Relaxed structures: amorphous Si75Ba25 oxynitride with 36% N

A learned potential made each cell by melting and quenching, and DFT then relaxed it at 0 K.

A cell of the glass, with its volume free (Ba10N22O39Si31), relaxed in r2SCAN+rVV10:
102
Lattice="11.459 0 0 0 11.459 0 0 0 11.459" pbc="T T T"
O 2.402 10.803 0.024
Si 2.9 0.921 0.109
O 10.946 0.486 0.427
N 4.505 1.238 0.353
Si 2.311 4.925 0.375
O 3.515 6.068 0.589
Si 0.288 1.858 0.86
Ba 0.121 7.586 1.123
Si 3.432 7.606 1.187
N 1.879 1.523 1.284
Si 8.6 6.71 1.413
O 4.826 8.322 1.423
Ba 7.035 9.449 1.366
O 9.887 5.766 1.509
N 7.139 6.008 1.767
O 1.979 4.438 1.872
O 11.362 2.733 2.235
O 2.342 7.75 2.353
O 9.073 7.943 2.646
Ba 5.62 1.484 2.683
Si 2.146 1.048 2.899
O 3.474 0.199 3.025
Si 1.112 3.711 3.032
O 6.414 3.735 3.092
Si 6.389 5.318 3.069
Ba 9.27 3.942 3.171
O 0.836 0.135 3.297
O 5.005 6.174 3.539
N 2.226 2.55 3.804
O 0.334 4.779 3.909
Ba 3.615 9.365 3.93
O 10.767 9.533 3.891
O 8.207 10.012 3.939
Si 9.307 8.753 4.089
O 6.279 8.436 4.2
Si 0.287 10.709 4.538
O 7.132 5.861 4.569
Si 5.89 6.931 4.704
N 5.675 10.998 4.671
Si 6.864 9.848 4.884
Ba 0.634 7.18 5.243
O 1.479 9.944 5.293
O 9.947 2.886 5.415
Si 2.666 2.55 5.477
O 11.021 0.323 5.56
N 9.324 7.909 5.564
O 3.807 1.323 5.783
Si 5.138 0.362 6.05
O 5.043 7.197 6.048
Si 10.947 1.889 6.137
N 1.143 2.446 6.32
N 3.151 3.935 6.428
N 7.403 9.609 6.497
N 6.659 0.922 6.753
Ba 9.29 5.047 6.924
O 0.649 5.286 6.924
O 5.914 3.363 7.045
Si 8.404 8.278 6.978
Si 1.506 3.947 7.176
O 7.325 6.978 7.316
N 4.972 10.682 7.398
Si 4.521 4.084 7.522
Si 6.782 10.814 7.494
Si 5.638 6.955 7.603
O 10.551 1.704 7.72
O 0.556 8.433 7.667
Ba 1.616 11.349 7.67
Si 6.698 2.195 7.877
O 8.2 2.817 8.103
N 4.888 5.565 8.184
N 9.256 8.513 8.48
O 4.122 2.987 8.705
N 5.312 8.136 8.725
Si 10.974 9.021 8.722
Si 4.655 9.634 8.681
Si 9.653 2.481 8.869
N 1.562 3.764 8.882
Ba 2.241 6.825 8.896
O 7.545 10.748 8.915
O 2.965 9.511 9.003
N 10.22 4.014 9.259
N 11.256 10.604 9.267
N 6.357 1.538 9.467
Si 2.846 3 9.67
Si 7.725 0.575 9.95
N 9.283 1.17 9.971
O 2.475 1.446 10.039
Si 0.24 4.152 10.056
O 10.893 8.136 10.191
N 4.824 10.433 10.247
Si 9.229 8.463 10.275
Si 10.326 11.289 10.472
Si 3.261 9.775 10.634
Si 5.455 0.556 10.671
Ba 5.976 6.09 10.784
N 0.99 5.447 10.926
O 9.249 10.057 10.941
O 3.211 3.806 11.034
O 0.245 2.834 11.061
O 2.845 8.313 11.227
O 6.985 0.198 11.393
N 8.366 7.565 11.379

A cell of the glass, with its volume free (Ba10N22O39Si31), relaxed in r2SCAN+rVV10:
102
Lattice="11.4613 0 0 0 11.4613 0 0 0 11.4613" pbc="T T T"
Ba 1.188 3.811 0.305
Si 6.686 0.783 0.61
N 3.782 8.405 0.712
O 0.378 1.289 0.92
Si 2.164 8.074 1.055
Si 9.42 6.867 1.224
N 5.416 0.052 1.43
O 3.887 4.503 1.425
N 10.437 8.277 1.36
O 7.691 1.627 1.55
O 2.053 6.452 1.463
O 10.177 5.552 1.845
O 8.006 6.98 1.985
Ba 9.593 11.234 1.951
Si 4.537 8.364 2.212
Si 3.264 5.675 2.3
N 6.178 8.906 2.307
Si 0.992 1.31 2.385
N 1.484 9.073 2.385
O 2.265 0.242 2.54
O 1.809 2.752 2.614
Si 5.57 10.53 2.757
O 4.275 6.864 2.894
Si 11.405 8.453 2.947
Ba 4.487 2.398 3.04
Si 7.374 8.006 3.053
N 4.072 9.746 3.162
Si 2.461 10.223 3.268
O 11.286 1.165 3.474
Si 10.613 5.679 3.517
Ba 9.085 2.832 3.601
O 8.461 9.063 3.557
O 0.058 4.28 3.681
O 2.63 5.003 3.667
N 11.451 7.055 3.782
O 6.266 11.457 3.92
Si 1.585 3.746 3.968
O 10.789 9.634 4.012
O 6.91 7.065 4.286
N 9.286 5.395 4.477
O 6.802 4.528 4.68
O 2.2 10.546 4.843
Si 9.27 9.721 4.85
N 8.837 11.348 4.874
Si 7.8 5.843 4.979
Si 7.256 0.331 5.22
N 1.979 2.833 5.272
N 7.427 2.002 5.663
N 4.789 3.125 5.709
O 2.469 8.078 5.667
Si 6.394 3.404 5.83
Ba 4.491 6.705 5.751
Ba 0.254 0.56 5.955
Si 2.55 9.583 6.205
Si 3.223 3.301 6.319
N 9.165 8.899 6.302
Ba 0.074 7.539 6.447
O 6.33 11.225 6.422
O 7.56 6.301 6.547
O 4.106 9.811 6.731
N 3.088 4.866 6.989
O 1.374 10.009 7.194
N 7.328 3.856 7.286
Si 7.946 2.238 7.36
Si 5.49 10.301 7.441
O 9.628 2.14 7.466
O 6.534 8.99 7.467
O 3.099 2.205 7.646
Si 8.2 9.11 7.637
O 0.291 4.989 7.724
Si 7.647 5.412 7.925
Si 1.968 5.248 8.134
O 0.596 1.79 8.419
O 8.728 10.415 8.535
N 7.174 1.526 8.593
N 9.256 5.659 8.653
Si 10.499 2.022 8.849
N 2.034 6.787 8.812
Si 2.083 2.361 8.894
O 8.189 8.033 8.923
Si 10.737 4.901 8.999
O 6.479 5.808 8.968
N 5.318 10.796 9.047
Ba 5.183 3.501 9.198
O 2.022 3.983 9.26
Si 6.45 0.462 9.6
Si 9.298 7.088 9.599
O 10.498 3.429 9.652
N 10.743 7.977 9.663
O 9.957 0.891 9.814
Si 0.848 7.182 9.877
Si 9.044 11.023 10.007
Ba 5.831 8.059 10.198
O 2.595 1.797 10.275
O 0.039 5.68 10.263
O 5.783 1.478 10.819
N 7.582 11.243 10.854
O 10.111 10.174 10.974
O 8.868 6.764 11.144
N 1.172 8.357 11.149
Ba 3.334 11.083 11.119
Si 10.951 8.789 11.204

A cell of the glass, with its volume free (Ba11N22O40Si31), relaxed in r2SCAN+rVV10:
104
Lattice="11.4955 0 0 0 11.4955 0 0 0 11.4955" pbc="T T T"
Ba 9.276 6.472 0.018
O 9.709 0.724 0.127
O 0.613 2.308 0.099
O 4.867 10.847 0.171
O 5.596 1.878 0.269
Si 4.355 0.867 0.617
Si 10.001 10.616 0.669
Si 11.161 1.206 0.794
O 0.14 7.187 0.843
O 0.097 11.108 1.042
Ba 7.748 2.738 1.241
O 2.786 3.237 1.415
O 7.248 5.348 1.692
Ba 4.638 5.592 1.78
O 4.384 8.345 2.02
O 9.081 10.411 2.009
N 3.92 0.876 2.242
O 10.701 1.883 2.178
N 8.282 7.793 2.217
Ba 6.234 9.971 2.231
Si 0.425 7.668 2.316
O 1.756 8.646 2.436
Si 3.432 2.408 2.756
Si 7.86 6.318 2.841
O 10.803 8.734 2.855
Si 9.177 8.984 2.945
Si 3.25 8.451 3.14
O 9.27 5.451 3.288
N 4.62 3.407 3.438
N 0.504 6.417 3.491
O 3.141 6.833 3.578
O 8.807 2.12 3.826
Si 10.502 2.102 3.771
O 2.143 2.198 3.866
O 6.729 6.401 4.043
N 11.186 3.66 4.092
Si 10.736 5.37 4.056
O 2.227 4.627 4.406
Si 1.926 6.181 4.4
N 8.898 9.389 4.533
O 7.168 11.451 4.464
N 3.422 9.373 4.558
O 11.046 0.987 4.767
Si 1.293 3.329 4.766
Si 7.747 1.421 4.856
O 6.102 9.149 4.874
Si 5.138 3.494 5.011
Ba 0.021 9.943 5.038
Si 7.526 9.937 5.22
Ba 3.822 0.512 5.341
N 6.536 2.516 5.304
O 10.527 5.866 5.559
Si 6.126 6.433 5.596
Si 4.635 8.853 5.613
O 5.697 4.861 5.699
Ba 8.482 4.474 5.901
O 1.959 6.688 5.989
N 4.612 7.145 5.963
O 3.983 3.067 6.142
O 8.418 1.423 6.379
N 1.211 3.204 6.427
N 7.372 6.841 6.61
N 7.477 10.17 6.908
Si 6.946 2.072 7.021
Si 3.306 6.507 6.967
N 4.725 9.812 7.093
Si 2.701 3.207 7.217
O 10.301 9.803 7.236
N 5.765 0.963 7.308
Si 6.044 10.875 7.632
Ba 10.93 1.333 7.702
Ba 11.473 5.517 7.779
Si 8.844 9.792 7.822
N 3.036 4.954 7.92
N 7.264 3.31 8.082
N 2.794 1.869 8.239
Si 7.542 6.912 8.225
N 3.38 7.65 8.253
O 9.924 3.595 8.392
Si 3.82 9.348 8.483
O 8.538 5.727 8.796
O 8.413 8.334 8.783
O 2.903 10.614 8.918
Si 8.489 3.987 9.04
O 6.146 6.814 9.104
O 8.687 10.713 9.171
O 5.939 10.85 9.253
Si 2.356 0.696 9.365
Ba 5.086 2.803 9.47
Si 4.619 7.237 9.47
O 0.816 0.312 9.588
Si 2.602 5.329 9.635
O 1.349 6.277 9.808
N 4.533 8.827 10.006
O 4.011 5.972 10.335
Si 8.482 9.526 10.303
O 2.45 3.903 10.434
O 8.329 3.908 10.63
Si 5.681 9.948 10.572
Ba 1.226 9.073 10.812
N 3.056 1.265 10.944
N 9.939 9.337 11.098
N 7.101 9.347 11.171
Si 2.207 2.666 11.484

A cell of the glass, with its volume free (Ba10N22O39Si31), relaxed in r2SCAN+rVV10:
102
Lattice="11.48 0 0 0 11.48 0 0 0 11.48" pbc="T T T"
O 1.402 0.07 0.056
Si 4.21 8.177 0.099
N 5.113 0.246 0.202
Si 10.675 3.357 0.184
O 5.867 7.598 0.204
O 0.996 7.401 0.515
Si 6.697 11.345 0.58
N 9.223 2.707 0.829
N 10.142 11.442 0.787
Si 8.798 1.065 0.882
O 2.51 5.203 1.076
N 2.445 2.476 1.198
O 0.183 4.056 1.26
N 7.025 9.821 1.35
O 9.766 7.653 1.527
O 6.617 3.576 1.596
N 8.904 5.203 1.555
Si 1.745 3.891 1.729
Si 11.418 7.747 1.707
Si 5.967 8.519 1.653
N 4.243 8.553 1.783
Si 8.187 3.743 1.863
N 7.613 0.666 2.04
O 0.185 9.336 1.999
Si 10.69 10.687 2.224
Si 9.619 6.295 2.536
Ba 2.637 11.004 2.615
N 11.39 6.464 2.844
Si 7.722 10.582 2.764
O 6.616 7.858 3.034
O 9.328 10.189 3.004
O 0.081 0.157 3.122
O 1.787 4.388 3.333
O 8.431 3.319 3.494
Ba 4.382 6.378 3.602
Si 0.512 5.31 3.944
N 6.789 10.438 4.132
O 10.899 4.094 4.235
N 9.057 5.989 4.164
Ba 6.082 1.673 4.277
Si 9.295 4.293 4.478
Si 6.668 8.807 4.509
O 3.348 1.345 4.838
O 2.721 8.072 4.987
O 1.722 10.698 5.142
O 8.146 8.375 5.162
Ba 10.79 10.37 5.33
N 5.382 8.161 5.356
N 0.94 5.929 5.455
Si 8.674 6.904 5.553
Si 3.973 8.89 5.844
Si 2.764 0.194 5.871
O 8.909 3.955 6.025
Ba 2.247 3.399 6.132
O 7.399 6.077 6.184
Si 2.367 6.972 6.245
N 4.104 10.561 6.171
O 3.447 5.757 6.275
N 6.204 3.668 6.544
N 9.936 7.042 6.711
Si 11.457 6.261 6.829
O 5.861 1.054 6.884
Si 7.576 4.569 6.868
O 3.415 8.152 7.237
O 10.3 0.47 7.311
N 2.2 0.862 7.345
O 1.151 7.306 7.389
Si 5.201 11.101 7.359
O 6.335 9.967 7.574
Si 5.725 2.545 7.684
Ba 5.499 6.806 7.825
O 11.443 4.993 7.928
O 10.454 9.324 7.951
O 4.095 2.663 8.066
Si 9.64 7.857 8.286
O 7.97 4.805 8.407
Si 10.06 10.844 8.409
Si 3.253 1.284 8.547
N 8.034 8.196 8.687
Ba 8.967 2.394 8.829
Si 7.371 9.714 8.833
O 8.502 10.901 8.83
N 4.396 0.019 8.851
Ba 1.849 9.509 8.871
O 6.479 2.467 9.092
Si 11.22 5.539 9.498
N 10.456 6.998 9.475
O 11.03 11.064 9.721
O 2.692 1.801 10.012
O 6.413 10.08 10.102
O 1.239 5.488 10.197
Si 4.85 10.697 10.338
O 10.368 4.392 10.389
N 3.848 9.375 10.493
Ba 8.154 6.376 10.789
O 3.378 6.884 10.926
N 0.075 2.049 10.955
Si 11.297 0.352 11.114
O 7.824 0.687 11.082
Ba 5.084 2.847 11.218
Si 1.771 1.731 11.354
Si 1.988 6.239 11.416

A cell of the glass, with its volume free (Ba10N22O39Si31), relaxed in r2SCAN+rVV10:
102
Lattice="11.3359 0 0 0 11.3359 0 0 0 11.3359" pbc="T T T"
Ba 5.367 1.248 0.008
O 9.287 9.26 0.125
Si 0.897 0.52 0.328
Si 10.882 8.958 0.265
Si 7.729 9.676 0.426
Si 3.737 5.047 0.504
O 2.49 0.491 0.801
Si 9.863 2.454 0.793
N 4.744 6.584 0.756
O 0.283 10.408 0.759
O 4.822 3.912 0.914
O 0.072 1.776 0.967
N 11.165 7.575 1.129
O 10.141 4.006 1.255
O 2.42 5.3 1.392
Ba 2.272 8.147 1.474
O 9.032 1.463 1.835
O 7.343 9.936 2.014
O 4.727 10.98 2.063
Si 3.163 0.319 2.278
Si 5.356 6.91 2.367
O 5.229 8.518 2.518
Ba 9.407 6.112 2.715
Si 5.887 9.975 2.685
O 6.751 6.269 2.779
O 7.835 3.491 3.023
O 2.263 10.519 3.028
N 3.293 1.765 3.071
Ba 1.151 3.838 3.131
Si 8.676 2.16 3.222
Ba 5.497 3.925 3.514
O 4.304 6.433 3.623
O 10.197 2.345 3.954
O 1.629 6.575 4.034
O 6.223 10.316 4.229
O 3.304 8.694 4.335
N 8.205 1.017 4.485
Si 3.041 7.097 4.501
Si 3.871 1.423 4.6
O 5.553 1.484 4.61
Si 2.534 10.112 4.628
O 10.443 5.053 4.819
Si 6.712 0.365 4.972
O 3.591 11.256 5.143
Si 9.647 1.558 5.298
N 3.356 2.747 5.583
N 1.248 9.986 5.617
O 10.713 0.534 5.877
Ba 6.204 7.334 5.986
O 3.267 6.87 6.101
Si 10.387 4.161 6.154
Ba 0.128 7.315 6.212
O 0.674 3.587 6.258
N 9.289 2.832 6.359
N 5.765 4.346 6.482
O 6.737 11.244 6.518
Si 0.702 11.206 6.589
Si 2.024 2.803 6.749
Si 4.565 3.225 6.75
O 8.832 7.512 7.058
N 1.718 1.229 7.346
O 5.177 1.818 7.327
O 9.954 5.198 7.352
Si 3.388 7.712 7.555
N 4.619 8.799 7.582
N 3.141 3.747 7.824
Si 6.206 0.661 7.915
Si 8.837 2.423 7.994
Si 6.521 4.383 8.014
O 1.862 8.253 7.969
O 7.13 5.95 8.08
Si 8.822 6.206 8.052
N 0.095 10.522 8.051
O 10.358 1.931 8.43
O 8.038 3.784 8.409
O 1.147 5.626 8.383
N 7.764 1.176 8.542
O 3.731 6.416 8.484
Si 2.631 5.263 8.712
Ba 8.06 9.361 8.781
Si 1.294 9.52 8.876
Si 2.325 0.804 8.964
Si 4.348 9.792 8.979
N 2.714 10.5 9.002
N 5.487 11.017 9.01
Si 10.935 0.539 9.051
N 5.588 3.768 9.3
Si 3.971 3.397 9.403
O 3.455 1.841 9.608
O 9.203 6.395 9.588
O 9.729 11.27 9.913
N 0.953 0.9 10.006
O 0.433 8.854 10.111
Si 8.386 0.884 10.226
N 3.089 4.6 10.258
N 4.122 8.794 10.388
Ba 0.06 5.561 10.728
N 8.875 2.407 10.77
N 7.423 11.138 11.024
Ba 7.41 4.834 11.094
Si 5.293 7.945 11.11
N 6.893 8.274 11.234

A cell of the glass, with its volume free (Ba11N22O38Si30), relaxed in r2SCAN+rVV10:
101
Lattice="11.406 0 0 0 11.406 0 0 0 11.406" pbc="T T T"
Si 8.76 8.573 0.07
O 5.326 8.313 0.258
O 8.248 1.452 0.359
N 9.165 10.254 0.454
N 6.406 10.731 0.493
N 4.303 1.149 0.925
Ba 9.526 3.771 1.222
O 0.438 7.178 1.296
N 7.719 8.091 1.272
Si 6.387 9.134 1.258
N 3.016 3.53 1.523
N 3.142 8.146 1.54
N 1.42 1.222 1.652
Si 3.013 1.759 1.754
Si 1.734 7.416 2.186
Si 9.305 10.466 2.219
O 10.325 0.373 2.35
Ba 6.459 1.6 2.365
O 2.21 5.963 2.727
Si 0.467 0.61 2.844
Si 2.501 4.406 2.833
N 5.569 9.249 2.771
O 10.273 9.218 2.785
O 5.056 6.487 2.943
Si 4.359 8.043 2.914
N 7.967 10.614 3.199
O 3.522 1.67 3.404
O 1.027 10.587 3.48
O 1.176 3.785 3.572
O 1.061 8.021 3.557
O 6.457 4.375 3.811
Ba 8.52 7.332 3.829
Si 0.096 9.284 3.883
N 3.721 4.305 4.064
Si 5.127 5.302 4.057
Si 6.573 10.064 4.054
O 0.224 1.456 4.272
O 3.547 8.191 4.277
N 9.05 4.483 4.465
Si 3.668 2.698 4.647
N 5.772 0.029 4.708
Si 0.862 2.819 4.859
O 7.381 2.217 4.992
Si 7.599 3.859 4.956
N 6.868 8.882 5.243
Ba 3.268 10.471 5.224
O 11.008 9.339 5.385
Ba 2.084 6.331 5.524
O 10.763 6.355 5.472
O 4.877 2.409 5.639
O 2.328 2.463 5.566
O 5.186 5.906 5.564
Si 6.143 1.297 5.735
Si 10.166 4.875 5.672
Ba 9.241 11.319 5.902
N 0.01 3.673 5.982
O 7.099 4.417 6.41
Si 6.307 8.529 6.773
Si 6.12 5.636 6.91
O 4.695 8.15 7.073
O 6.979 7.027 7.18
O 9.628 1.959 7.281
O 9.698 4.677 7.3
N 6.368 1.159 7.37
Si 10.597 3.217 7.475
O 2.101 7.864 7.475
Ba 10.82 7.649 7.743
N 6.659 9.744 7.955
O 9.485 9.705 8.001
Si 3.465 8.39 8.123
O 3.428 10.03 8.117
O 5.347 5.106 8.183
Ba 3.886 2.825 8.393
Si 6.327 11.382 8.535
Si 8.135 9.761 8.842
N 11.365 3.105 8.932
O 1.773 5.348 8.899
O 2.296 0.694 9.144
Ba 7.869 2.928 9.105
Si 3.44 11.037 9.398
N 7.811 11.328 9.536
N 5.017 0.358 9.608
Si 0.766 4.242 9.813
N 3.529 7.728 9.752
Si 2.315 6.531 9.925
O 8.047 8.595 9.982
O 0.957 7.432 10.202
Ba 0.285 0.886 10.549
O 2.013 3.34 10.49
O 4.621 3.853 10.645
Ba 6.222 6.032 10.583
N 3.543 10.229 10.933
N 11.287 5.071 10.974
O 7.942 4.419 11.111
O 9.941 7.523 11.119
Si 3.223 4.089 11.343
O 2.841 5.711 11.259
Si 11.311 6.694 11.253
Si 3.755 8.599 11.331
Si 4.868 11.369 11.348
Si 7.927 11.364 11.254
